Relaxed crystal structures

Lu2ZrO5 (C2/m), relaxed in r2SCAN:
{"group": "C2/m", "cell": {"a": 12.358, "b": 3.648, "c": 10.421, "beta": 115.84}, "sites": [["Zr", "4i", 0.654, 0, 0.0733], ["Lu", "4i", 0.9755, 0, 0.2549], ["Lu", "4i", 0.3426, 0, 0.4493], ["O", "4i", 0.5222, 0, 0.1353], ["O", "4i", 0.4749, 0, 0.3643], ["O", "4i", 0.1557, 0, 0.4269], ["O", "4i", 0.1659, 0, 0.9908], ["O", "4i", 0.7889, 0, 0.2665]]}

Lu2HgO4 (P-3m1), relaxed in r2SCAN:
{"group": "P-3m1", "cell": {"a": 3.593, "c": 9.38}, "sites": [["Lu", "2d", "1/3", "2/3", 0.3471], ["Hg", "1a", 0, 0, 0], ["O", "2c", 0, 0, 0.2101], ["O", "2d", "1/3", "2/3", 0.5882]]}
